Relaxed structures: Pm-3m YMg(111) on R-3m B6O(0001)

1 cell of YMg(111) on 1 of B6O(0001), with [01-1] along [11-20]; the film is strained by −0.1% and −0.1% in the plane and +0.2% along its normal. The learned potential PET-MAD placed the film on the substrate, for up to three pairs of terminations. DFT then relaxed up to 6 Å on each side of the interface, with the rest of the substrate held and the rest of the film rigid, and the same atoms of each slab alone.

The strained slab of Pm-3m YMg(111) alone (6 Mg and 6 Y atoms), relaxed in r2SCAN+rVV10:
12
Lattice="5.3727 0 0 -2.6864 4.6529 0 0 0 25.6" pbc="T T F"
Y 5.35 0.003 6.939
Mg -0.012 3.1 7.923
Y 2.672 1.551 8.976
Mg 5.357 0.002 10.135
Y -0.006 3.1 11.193
Mg 2.684 1.548 12.312
Y 2.684 4.65 13.411
Mg 0 3.101 14.414
Y 2.688 1.546 15.592
Mg -2.681 4.648 16.839
Y 0.005 3.096 17.593
Mg 2.69 1.547 18.636

The interface (48 B, 6 Mg, 8 O and 6 Y atoms), relaxed in r2SCAN+rVV10:
68
Lattice="5.3727 0 0 -2.6864 4.6529 0 0 0 40.96" pbc="T T F"
B 1.869 1.081 6.742
B 3.5 1.081 6.741
B 2.687 2.494 6.743
O 0.001 3.103 7.488
B -1.255 2.378 7.695
B 1.258 2.377 7.7
B 0 4.554 7.696
B 1.257 0.728 8.357
B 4.118 0.726 8.354
B 2.686 3.203 8.357
O 0 0.001 8.647
B 2.688 0.533 9.389
B 1.805 2.062 9.389
B 3.569 2.062 9.388
B -0.89 2.588 10.697
B 0.89 2.588 10.697
B 0 4.13 10.697
O 0 0 11.528
B 0 1.472 11.755
B -1.412 3.917 11.755
B 1.412 3.917 11.755
B 2.686 0.079 12.401
B 1.412 2.287 12.401
B 3.961 2.287 12.401
O 2.686 1.551 12.628
B 0 2.074 13.459
B -0.89 3.616 13.459
B 0.89 3.616 13.459
B 0 1.028 14.783
B -1.796 4.139 14.783
B 1.796 4.139 14.783
O 2.686 1.551 15.614
B 1.412 0.815 15.841
B 3.961 0.815 15.841
B 2.686 3.023 15.841
B 0 1.63 16.487
B -1.275 3.838 16.487
B 1.275 3.838 16.487
O 0 3.102 16.714
B 0.889 0.514 17.546
B 4.483 0.514 17.544
B 2.686 3.626 17.546
B 1.795 1.037 18.876
B 3.576 1.038 18.87
B 2.686 2.58 18.876
O 0.001 3.101 19.704
B -1.277 2.365 19.942
B 1.278 2.364 19.948
B 0 4.576 19.942
B 1.3 0.75 20.593
B 4.073 0.75 20.579
B 2.687 3.152 20.592
O 5.372 0 20.817
B 2.693 0.516 21.667
B 1.788 2.07 21.676
B 3.585 2.063 21.667
Mg -0.031 3.118 22.936
Y 5.285 0.044 23.287
Mg 2.598 1.595 24.788
Y -0.067 3.135 26.073
Mg 5.307 0.032 26.819
Y 2.615 1.586 28.091
Mg -0.071 3.137 29.191
Y 5.298 0.033 30.265
Mg 2.615 1.584 31.356
Y -0.071 3.132 32.519
Mg 5.301 0.032 33.544
Y 2.611 1.58 34.52

The strained slab of Pm-3m YMg(111) alone (6 Mg and 6 Y atoms), relaxed in r2SCAN+rVV10:
12
Lattice="5.3727 0 0 -2.6864 4.6529 0 0 0 25.6" pbc="T T F"
Mg -0.008 3.105 6.947
Y 5.365 0.002 8.017
Mg 2.676 1.555 8.752
Y -0.013 3.106 10.018
Mg 5.361 0.003 11.175
Y 2.675 1.553 12.201
Mg -0.012 3.104 13.3
Y 5.358 0 14.374
Mg 2.674 1.551 15.465
Y -0.012 3.099 16.628
Mg 2.674 4.652 17.654
Y 2.671 1.547 18.63
